Relaxed surfaces of Mn2CoAl (F-43m)

Miller indices refer to the conventional cell with roughly a = 5.7 Å. A slab's termination, or an adsorbate's site, needn't be the most stable one. Unless it was free, the lattice is the bulk crystal's, which may come from another functional.

A (110) slab (5 Al, 5 Co and 10 Mn atoms, net moment 6.9 μB), relaxed in RPBE:
20
Lattice="4.105 0 0 0 5.8053 0 0 0 22.49" pbc="T T F"
Al 2.052 4.279 6.982
Mn 0 0.016 7.085
Mn 2.052 1.475 7.146
Co 0 2.938 7.196
Al 0 1.451 9.211
Mn 2.052 2.923 9.175
Mn 0 4.35 9.194
Co 2.052 5.789 9.159
Mn 2.052 1.44 11.245
Co 0 2.907 11.245
Al 2.052 4.364 11.245
Mn 0 5.8 11.245
Al 0 1.451 13.279
Mn 2.052 2.923 13.315
Mn 0 4.35 13.296
Co 2.052 5.789 13.331
Mn 2.052 1.475 15.344
Co 0 2.938 15.294
Mn 0 0.016 15.405
Al 2.052 4.279 15.508

A (110) slab with H added as an adsorbate (10 Al, 10 Co, 1 H and 20 Mn atoms, net moment 13.7 μB), relaxed in RPBE with the first 24 atoms held:
41
Lattice="4.105 5.8053 0 -4.105 5.8053 0 0 0 22.49" pbc="T T F"
Al -2.052 4.279 5.732
Al 2.052 4.279 5.732
Mn 0 0.016 5.835
Mn 0 5.822 5.835
Co 0 2.938 5.946
Mn -2.052 7.281 5.896
Mn 2.052 7.281 5.896
Co 0 8.743 5.946
Mn -2.052 2.923 7.925
Mn 2.052 2.923 7.925
Mn 0 4.35 7.944
Co -2.052 5.789 7.909
Co 2.052 5.789 7.909
Mn 0 10.155 7.944
Al 0 1.451 7.961
Al 0 7.257 7.961
Co 0 2.907 9.995
Al -2.052 4.364 9.995
Al 2.052 4.364 9.995
Mn 0 5.8 9.995
Mn -2.052 7.245 9.995
Mn 2.052 7.245 9.995
Co 0 8.713 9.995
Mn 0 11.606 9.995
Al 0.001 1.45 12.03
Mn 0 4.351 12.049
Al 0.001 7.25 12.008
Mn -2.059 2.918 12.066
Mn 2.057 2.918 12.071
Co -2.051 5.792 12.082
Co 2.049 5.788 12.08
Mn 0.001 10.161 12.052
Co -0.009 2.944 14.045
Co -0.004 8.678 14.028
Mn -0.001 0.008 14.141
Mn -0.001 5.812 14.14
Mn -2.082 7.255 14.132
Mn 2.086 7.257 14.11
Al -2.079 4.267 14.249
Al 2.066 4.265 14.259
H -0.421 7.413 15.063

A (110) slab with H added as an adsorbate (10 Al, 10 Co, 1 H and 20 Mn atoms, net moment 13.2 μB), relaxed in RPBE with the first 24 atoms held:
41
Lattice="4.105 5.8053 0 -4.105 5.8053 0 0 0 22.49" pbc="T T F"
Al -2.052 4.279 5.732
Al 2.052 4.279 5.732
Mn 0 0.016 5.835
Mn 0 5.822 5.835
Co 0 2.938 5.946
Mn -2.052 7.281 5.896
Mn 2.052 7.281 5.896
Co 0 8.743 5.946
Mn -2.052 2.923 7.925
Mn 2.052 2.923 7.925
Mn 0 4.35 7.944
Co -2.052 5.789 7.909
Co 2.052 5.789 7.909
Mn 0 10.155 7.944
Al 0 1.451 7.961
Al 0 7.257 7.961
Co 0 2.907 9.995
Al -2.052 4.364 9.995
Al 2.052 4.364 9.995
Mn 0 5.8 9.995
Mn -2.052 7.245 9.995
Mn 2.052 7.245 9.995
Co 0 8.713 9.995
Mn 0 11.606 9.995
Al 0 1.436 12.005
Mn 0 4.374 12.036
Al 0 7.254 12.032
Mn 0 10.154 12.046
Mn -2.041 2.917 12.076
Mn 2.041 2.917 12.076
Co -2.057 5.792 12.092
Co 2.057 5.792 12.092
Co 0 2.874 13.996
Co 0 8.742 14.038
Mn 0 5.796 14.135
Mn 0 11.584 14.126
Mn -2.04 7.244 14.164
Mn 2.04 7.244 14.164
Al -2.03 4.251 14.275
Al 2.03 4.251 14.275
H 0 1.586 15.058

A (110) slab with CH3 added as an adsorbate (10 Al, 1 C, 10 Co, 3 H and 20 Mn atoms, net moment 14.3 μB), relaxed in RPBE with the first 24 atoms held:
44
Lattice="4.105 5.8053 0 -4.105 5.8053 0 0 0 22.49" pbc="T T F"
Al -2.052 4.279 5.732
Al 2.052 4.279 5.732
Mn 0 0.016 5.835
Mn 0 5.822 5.835
Co 0 2.938 5.946
Mn -2.052 7.281 5.896
Mn 2.052 7.281 5.896
Co 0 8.743 5.946
Mn -2.052 2.923 7.925
Mn 2.052 2.923 7.925
Mn 0 4.35 7.944
Co -2.052 5.789 7.909
Co 2.052 5.789 7.909
Mn 0 10.155 7.944
Al 0 1.451 7.961
Al 0 7.257 7.961
Co 0 2.907 9.995
Al -2.052 4.364 9.995
Al 2.052 4.364 9.995
Mn 0 5.8 9.995
Mn -2.052 7.245 9.995
Mn 2.052 7.245 9.995
Co 0 8.713 9.995
Mn 0 11.606 9.995
Al 0.007 1.453 12.026
Mn -2.057 2.913 12.049
Al 0 7.256 12.015
Mn 2.058 2.911 12.07
Mn 0.001 4.357 12.05
Co -2.05 5.796 12.079
Co 2.05 5.79 12.061
Mn 0.003 10.149 12.071
Co -0.003 2.949 14.049
Mn -2.082 7.267 14.117
Mn 2.108 7.269 14.063
Co -0.008 8.671 14.081
Mn 0.017 0.045 14.159
Al -2.069 4.27 14.184
Al 2.047 4.319 14.189
Mn -0.018 5.866 14.159
C -0.595 7.354 15.741
H -0.062 8.32 16.005
H 0.024 6.567 16.234
H -1.548 7.383 16.311

A (110) slab (10 Al, 10 Co and 20 Mn atoms, net moment 13.9 μB), relaxed in RPBE with the first 24 atoms held:
40
Lattice="4.105 5.8053 0 -4.105 5.8053 0 0 0 22.49" pbc="T T F"
Al -2.052 4.279 5.732
Al 2.052 4.279 5.732
Mn 0 0.016 5.835
Mn 0 5.822 5.835
Co 0 2.938 5.946
Mn -2.052 7.281 5.896
Mn 2.052 7.281 5.896
Co 0 8.743 5.946
Mn -2.052 2.923 7.925
Mn 2.052 2.923 7.925
Mn 0 4.35 7.944
Co -2.052 5.789 7.909
Co 2.052 5.789 7.909
Mn 0 10.155 7.944
Al 0 1.451 7.961
Al 0 7.257 7.961
Co 0 2.907 9.995
Al -2.052 4.364 9.995
Al 2.052 4.364 9.995
Mn 0 5.8 9.995
Mn -2.052 7.245 9.995
Mn 2.052 7.245 9.995
Co 0 8.713 9.995
Mn 0 11.606 9.995
Al 0.002 1.451 12.029
Mn 0.003 4.347 12.047
Al 0.004 7.258 12.03
Mn 0.003 10.152 12.045
Mn -2.049 2.924 12.066
Mn 2.055 2.923 12.066
Co -2.05 5.788 12.079
Co 2.056 5.786 12.08
Co 0.005 2.94 14.047
Co 0.004 8.743 14.048
Mn -2.049 7.281 14.092
Mn 2.058 7.281 14.092
Mn 0.005 0.017 14.155
Mn 0.004 5.825 14.155
Al -2.048 4.281 14.257
Al 2.057 4.281 14.259
